Relaxed structures: LaCoPtSi2

In LaCoPtSi2, the spins of the Co atoms were started parallel, alternating in sign from one plane of Co to the next, or absent. Indices refer to the conventional cell of the ordered crystal (P4/nmm). The atoms, the lattice and the sizes of the moments relaxed in each state.

LaCoPtSi2 (P4/nmm), spins ferromagnetic, relaxed in PBEsol (VASP):
{"group": "P4/nmm", "origin": 2, "cell": {"a": 4.166, "c": 9.682}, "sites": [["Co", "2a", 0.25, 0.75, 0], ["La", "2c", 0.25, 0.25, 0.7573], ["Pt", "2c", 0.25, 0.25, 0.3708], ["Si", "2b", 0.25, 0.75, 0.5], ["Si", "2c", 0.25, 0.25, 0.1106]]}

LaCoPtSi2 (P4/nmm), spins ferromagnetic, relaxed in LDA (our DFT code):
{"group": "P4/nmm", "origin": 2, "cell": {"a": 4.132, "c": 9.635}, "sites": [["Co", "2a", 0.25, 0.75, 0], ["La", "2c", 0.25, 0.25, 0.7576], ["Pt", "2c", 0.25, 0.25, 0.3704], ["Si", "2b", 0.25, 0.75, 0.5], ["Si", "2c", 0.25, 0.25, 0.11]]}

LaCoPtSi2 (P4/nmm), spins ferromagnetic, relaxed in r2SCAN (our DFT code):
{"group": "P4/nmm", "origin": 2, "cell": {"a": 4.216, "c": 9.704}, "sites": [["Co", "2a", 0.25, 0.75, 0], ["La", "2c", 0.25, 0.25, 0.7582], ["Pt", "2c", 0.25, 0.25, 0.3732], ["Si", "2b", 0.25, 0.75, 0.5], ["Si", "2c", 0.25, 0.25, 0.1078]]}

LaCoPtSi2 (P4/nmm), spins alternating (100) planes, relaxed in PBEsol (VASP):
{"group": "P4/nmm", "origin": 2, "cell": {"a": 4.147, "c": 9.756}, "sites": [["Co", "2a", 0.25, 0.75, 0], ["La", "2c", 0.25, 0.25, 0.2432], ["Pt", "2c", 0.25, 0.25, 0.6295], ["Si", "2b", 0.25, 0.75, 0.5], ["Si", "2c", 0.25, 0.25, 0.8881]]}

LaCoPtSi2 (P4/nmm), spins alternating (100) planes, relaxed in LDA (our DFT code) (doubtful):
{"group": "P4/nmm", "origin": 2, "cell": {"a": 4.132, "c": 9.635}, "sites": [["Co", "2a", 0.25, 0.75, 0], ["La", "2c", 0.25, 0.25, 0.2424], ["Pt", "2c", 0.25, 0.25, 0.6296], ["Si", "2b", 0.25, 0.75, 0.5], ["Si", "2c", 0.25, 0.25, 0.89]]}

LaCoPtSi2 (P4/nmm), spins alternating (100) planes, relaxed in r2SCAN (our DFT code):
{"group": "P4/nmm", "origin": 2, "cell": {"a": 4.186, "c": 9.886}, "sites": [["Co", "2a", 0.25, 0.75, 0], ["La", "2c", 0.25, 0.25, 0.2442], ["Pt", "2c", 0.25, 0.25, 0.626], ["Si", "2b", 0.25, 0.75, 0.5], ["Si", "2c", 0.25, 0.25, 0.8858]]}

LaCoPtSi2 (P4/nmm), no spin, relaxed in PBEsol (VASP):
{"group": "P4/nmm", "origin": 2, "cell": {"a": 4.147, "c": 9.756}, "sites": [["Co", "2a", 0.25, 0.75, 0], ["La", "2c", 0.25, 0.25, 0.7568], ["Pt", "2c", 0.25, 0.25, 0.3705], ["Si", "2b", 0.25, 0.75, 0.5], ["Si", "2c", 0.25, 0.25, 0.112]]}

LaCoPtSi2 (P4/nmm), no spin, relaxed in LDA (our DFT code):
{"group": "P4/nmm", "origin": 2, "cell": {"a": 4.12, "c": 9.68}, "sites": [["Co", "2a", 0.25, 0.75, 0], ["La", "2c", 0.25, 0.25, 0.7574], ["Pt", "2c", 0.25, 0.25, 0.3702], ["Si", "2b", 0.25, 0.75, 0.5], ["Si", "2c", 0.25, 0.25, 0.1108]]}

LaCoPtSi2 (P4/nmm), no spin, relaxed in r2SCAN (our DFT code):
{"group": "P4/nmm", "origin": 2, "cell": {"a": 4.156, "c": 9.93}, "sites": [["Co", "2a", 0.25, 0.75, 0], ["La", "2c", 0.25, 0.25, 0.7563], ["Pt", "2c", 0.25, 0.25, 0.3723], ["Si", "2b", 0.25, 0.75, 0.5], ["Si", "2c", 0.25, 0.25, 0.1124]]}
